Relaxed surfaces of Th2BC (Cmcm)

Miller indices refer to the conventional cell with roughly a = 3.9 Å, b = 22.4 Å, c = 3.6 Å. A slab's termination, or an adsorbate's site, needn't be the most stable one. Unless it was free, the lattice is the bulk crystal's, which may come from another functional.

A (010) slab (2 B, 2 C and 4 Th atoms), relaxed in r2SCAN with the first 4 atoms held:
8
Lattice="3.5941 0 0 0 3.8944 0 0 0 23.8847" pbc="T T F"
Th 2.696 0 10.344
C 0.899 1.947 10.319
Th 0.899 1.947 12.96
B 2.696 0 14.065
Th 0.899 1.947 7.795
C 2.696 0 7.968
B 0.899 0 15.003
Th 2.696 1.947 15.99

A (041) slab (8 B, 8 C and 16 Th atoms), relaxed in r2SCAN with the first 12 atoms held:
32
Lattice="3.8944 0 0 1.9472 13.0414 0 0 0 27.745" pbc="T T F"
Th 1.947 0.351 12.265
Th 1.947 10.219 12.322
Th 3.894 7.114 12.425
Th 1.947 3.94 12.482
B 3.894 2.028 13.372
C 3.894 9.208 13.808
C 1.947 6.144 13.937
B 3.894 0.282 14.373
Th 1.947 8.238 15.32
Th 3.894 11.412 15.263
Th 3.894 5.133 15.423
Th 1.947 1.959 15.48
Th 1.947 2.913 8.94
C 1.947 0.721 8.96
Th 1.947 6.327 9.295
Th 1.946 12.478 9.251
Th 3.894 9.285 9.423
B 3.894 4.885 10.386
B 3.893 3.298 10.679
C 1.948 8.255 10.711
C 3.894 11.194 10.782
B 3.894 2.067 11.676
B 3.895 0.244 16.069
C 1.947 4.159 16.963
C 3.894 7.097 17.034
B 1.948 12.054 17.066
B 1.947 10.467 17.359
Th 1.947 6.067 18.322
Th 3.895 2.875 18.495
Th 3.895 9.026 18.45
C 1.948 1.59 18.785
Th 3.895 12.44 18.805

A (111) slab (8 B, 8 C and 16 Th atoms), relaxed in r2SCAN:
32
Lattice="5.2994 0 0 -1.431 10.9614 0 0 0 24.6878" pbc="T T F"
Th 2.162 1.114 8.075
B 4.645 0.116 8.322
Th -0.286 3.72 8.3
C 2.368 3.646 8.389
Th 2.368 6.146 8.53
C -0.268 6.142 8.619
Th -0.526 8.905 8.908
B 2.138 10.116 9.304
B 0.891 10.641 10.491
Th 5.088 0.955 10.713
C -0.228 3.527 10.732
Th 2.441 3.437 10.92
C 2.422 5.929 10.945
Th -0.202 5.979 11.126
Th 2.448 8.499 11.443
B -0.23 9.715 11.638
B 3.941 10.298 13.05
Th 2.693 0.553 13.245
Th 0.044 3.073 13.562
C 2.72 3.123 13.743
Th 2.701 5.615 13.768
C 0.07 5.525 13.956
Th 0.054 8.097 13.975
B 2.82 9.373 14.197
B 1.572 9.897 15.383
Th 0.369 0.147 15.78
C 0.111 2.91 16.069
Th 2.774 2.906 16.158
C 2.773 5.407 16.299
Th 0.128 5.332 16.388
B 0.497 8.936 16.366
Th 2.98 7.938 16.613
